Relaxed structures: K0.5Ag0.5NbO3/Sr0.5Pb0.5Hf0.75Sn0.25O3 on PrScO3(001)

Each layer is strained to the substrate's lattice, and an alloy is one ordered cell. In a superlattice, the layers' middles were held while the interfaces relaxed.

Bulk Sr0.5Pb0.5Hf0.75Sn0.25O3, strained in its (001) plane, started from a⁻a⁻c⁺ tilts (Sr0.5Pb0.5Hf0.75Sn0.25O3), relaxed in r2SCAN:
{"group": "P-1", "cell": {"a": 5.708, "b": 5.708, "c": 8.267, "alpha": 90.02, "beta": 90.04, "gamma": 90.0}, "sites": [["Hf", "1a", 0, 0, 0], ["Hf", "1b", 0, 0, 0.5], ["Hf", "1e", 0.5, 0.5, 0], ["O", "2i", 0.0142, 0.9432, 0.7499], ["O", "2i", 0.2023, 0.298, 0.9765], ["O", "2i", 0.2135, 0.2892, 0.5247], ["O", "2i", 0.2806, 0.7782, 0.4635], ["O", "2i", 0.2914, 0.7912, 0.0343], ["O", "2i", 0.4965, 0.4404, 0.2505], ["Pb", "2i", 0.4838, 0, 0.7491], ["Sn", "1h", 0.5, 0.5, 0.5], ["Sr", "2i", 0.0224, 0.5037, 0.2517]]}

Bulk Sr0.5Pb0.5Hf0.75Sn0.25O3, strained in its (001) plane, started from a⁻a⁻c⁻ tilts (Sr0.5Pb0.5Hf0.75Sn0.25O3), relaxed in r2SCAN:
{"group": "P-1", "cell": {"a": 5.708, "b": 5.708, "c": 8.297, "alpha": 90.23, "beta": 90.26, "gamma": 90.0}, "sites": [["Hf", "1a", 0, 0, 0], ["Hf", "1b", 0, 0, 0.5], ["Hf", "1e", 0.5, 0.5, 0], ["O", "2i", 0.0334, 0.9674, 0.7503], ["O", "2i", 0.1963, 0.6961, 0.0247], ["O", "2i", 0.2085, 0.294, 0.5011], ["O", "2i", 0.283, 0.7808, 0.4695], ["O", "2i", 0.3024, 0.1976, 0.9988], ["O", "2i", 0.4696, 0.5381, 0.7499], ["Pb", "2i", 0.4886, 0.9875, 0.753], ["Sn", "1h", 0.5, 0.5, 0.5], ["Sr", "2i", 0.0017, 0.5028, 0.7437]]}

A superlattice of the two layers (6 Ag, 10 Hf, 5 K, 11 Nb, 72 O, 6 Pb, 3 Sn and 7 Sr atoms), relaxed in r2SCAN:
120
Lattice="5.708 0 0 0 5.708 0 -0.0081 0.0207 48.614" pbc="T T T"
Nb 5.704 0.032 0.006
O 4.536 4.089 0.135
O 0.113 0.049 1.959
K 2.857 0.048 1.987
O 2.665 2.795 2.019
Ag 0.045 2.993 2.012
O 4.266 1.4 3.928
Nb 2.846 3.042 3.944
O 4.293 4.25 3.87
Nb 0.003 0.207 3.972
O 1.456 4.313 4.001
O 1.387 1.447 4.051
O 2.888 2.858 5.941
O 5.67 5.656 5.929
K 2.857 0.05 5.951
Ag 0.001 2.964 5.986
O 1.426 1.428 7.907
O 4.283 1.429 7.907
Nb 2.854 2.854 7.908
O 1.425 4.279 7.908
O 4.282 4.28 7.908
Nb 0 5.708 7.908
Ag -0.001 2.855 9.885
O 2.854 2.854 9.885
O 0 5.708 9.885
K 2.854 5.708 9.885
O 1.426 1.428 11.862
O 4.283 1.429 11.862
Nb 2.854 2.854 11.862
O 1.425 4.279 11.861
O 4.282 4.28 11.861
Nb 0 5.708 11.862
Ag 0.001 2.853 13.838
O 2.854 2.854 13.838
O 0 5.708 13.838
K 2.854 5.708 13.838
O 1.386 1.441 15.736
Nb 0.174 0.015 15.818
O 4.238 1.413 15.83
Nb 3.027 2.842 15.824
O 1.415 4.315 15.812
O 4.276 4.247 15.883
O 0.079 0.117 17.811
O 2.656 2.778 17.786
Ag 0.183 2.882 17.78
K 2.951 5.685 17.761
O 4.452 4.094 19.498
O 4.136 1.256 19.78
Nb 3.094 2.84 19.755
O 1.604 4.429 19.841
Nb 0.192 5.708 19.791
O 1.356 1.467 20.023
O 3.115 3.002 21.692
O 5.468 5.473 21.686
Sr 2.907 0.046 21.8
Ag 0.038 2.935 21.855
O 1.203 1.664 23.44
O 1.734 4.588 23.718
Hf 2.849 2.855 23.799
Hf 0.03 5.707 23.795
O 4.015 1.164 23.892
O 4.475 4.1 24.126
Pb -0.002 2.787 25.842
O 0.298 0.142 25.855
O 2.539 2.789 25.862
Sr 2.899 5.6 25.866
O 4.449 4.107 27.615
O 4.059 1.218 27.765
Sn 2.858 2.854 27.932
Hf 0.004 5.719 27.933
O 1.659 4.495 28.092
O 1.27 1.605 28.254
Sr 2.831 0.124 29.986
O 3.188 2.862 30.003
Pb -0.004 2.95 29.997
O 5.395 5.618 30.003
O 1.189 1.671 31.797
O 1.698 4.561 31.885
Hf 2.851 2.862 32.08
Hf -0.003 5.716 32.08
O 4.004 1.163 32.275
O 4.513 4.053 32.363
O 0.32 0.09 34.148
Pb -0.004 2.771 34.154
O 2.51 2.883 34.151
Sr 2.872 5.59 34.16
O 4.437 4.117 35.912
O 4.053 1.23 36.009
Sn 2.85 2.865 36.213
Hf -0.004 5.719 36.213
O 1.647 4.5 36.418
O 1.262 1.613 36.515
Sr 2.828 0.14 38.266
O 3.189 2.847 38.276
Pb -0.005 2.959 38.273
O 5.379 5.64 38.279
O 1.188 1.675 40.065
O 1.698 4.565 40.163
Hf 2.854 2.865 40.345
Hf -0.007 5.723 40.345
O 3.997 1.16 40.533
O 4.518 4.051 40.627
O 0.298 0.087 42.417
Pb 0.006 2.798 42.431
O 2.532 2.871 42.417
Sr 2.87 5.6 42.435
O 4.462 4.095 44.209
O 4.043 1.208 44.326
Hf 0.009 0.022 44.477
Sn 2.847 2.861 44.479
O 1.659 4.507 44.64
O 1.265 1.606 44.764
Sr 2.826 0.118 46.525
O 3.162 2.907 46.528
Pb 5.651 3.034 46.585
O 5.447 5.556 46.571
O 1.331 1.458 48.333
O 1.563 4.456 48.366
O 4.183 1.228 48.551
Hf 2.856 2.904 48.602
